Relaxed point defects in LaAsBa4Sr8Ca4S16 (I4/m)

Each is one defect in a periodic cell, named by the atoms that it adds and removes. Nearby atoms may have rearranged, and its site needn't be the most stable one. Unless it was free, the lattice is the bulk crystal's, which may come from another functional.

One S vacancy (As2Ba8Ca8La2S31Sr16), relaxed in r2SCAN+rVV10:
67
Lattice="0 0 12.1496 8.8064 -8.8064 27.3367 8.8064 8.8064 15.1871" pbc="T T T"
As 0.001 -0.003 3.037
Ca 2.446 -1.465 9.113
S 4.011 0.971 9.114
Sr 4.114 1.037 12.15
S 5.824 3.664 12.15
S 2.505 -1.506 12.152
S 5.139 -2.983 15.187
Ca 2.544 -1.52 15.186
S 4.016 0.971 15.185
Ba 5.708 3.609 15.187
S 7.295 6.293 15.186
S 2.51 -1.516 18.223
S 6.749 -0.413 18.232
Sr 4.126 1.025 18.225
S 5.833 3.659 18.225
Ca 7.296 6.267 18.224
Ba 5.194 -3.107 18.309
Sr 6.703 -0.46 21.263
S 8.4 2.039 21.261
Ba 5.705 3.609 21.262
Sr 9.84 4.683 21.262
S 7.296 6.288 21.262
La 8.803 8.795 21.253
Ba 5.191 -3.097 24.215
S 7.833 -4.787 24.303
Sr 9.259 -2.094 24.299
S 6.746 -0.404 24.291
Sr 8.364 2.102 24.3
S 9.77 4.794 24.298
Ca 7.282 6.27 24.3
Sr 7.755 -4.679 27.336
S 9.206 -2.053 27.335
Sr 6.699 -0.458 27.336
Sr 10.909 0.451 27.334
S 8.407 2.052 27.337
Sr 9.84 4.69 27.336
Ca 10.326 -6.278 30.364
S 7.837 -4.797 30.37
Sr 9.257 -2.106 30.374
S 10.866 0.398 30.374
Sr 8.363 2.095 30.373
Ba 12.422 3.11 30.374
S 9.778 4.789 30.375
S 10.346 -6.316 33.413
Sr 7.858 -4.742 33.412
Ba 11.922 -3.614 33.412
S 9.21 -2.061 33.413
Sr 10.912 0.447 33.414
S 12.473 2.985 33.415
S 11.785 -3.665 36.448
Sr 13.495 -1.033 36.449
S 10.879 0.425 36.449
S 15.104 1.503 36.445
Ba 12.447 3.145 36.448
Ca 10.318 -6.268 36.46
S 10.311 -6.294 39.486
Ba 11.904 -3.613 39.486
S 13.594 -0.974 39.487
Ca 15.065 1.522 39.484
S 12.472 2.991 39.482
S 11.787 -3.672 42.524
Sr 13.493 -1.038 42.524
La 17.602 0.004 42.532
S 15.094 1.51 42.527
S 13.603 -0.976 45.561
Ca 15.08 1.511 45.563
As 17.581 0.018 51.635
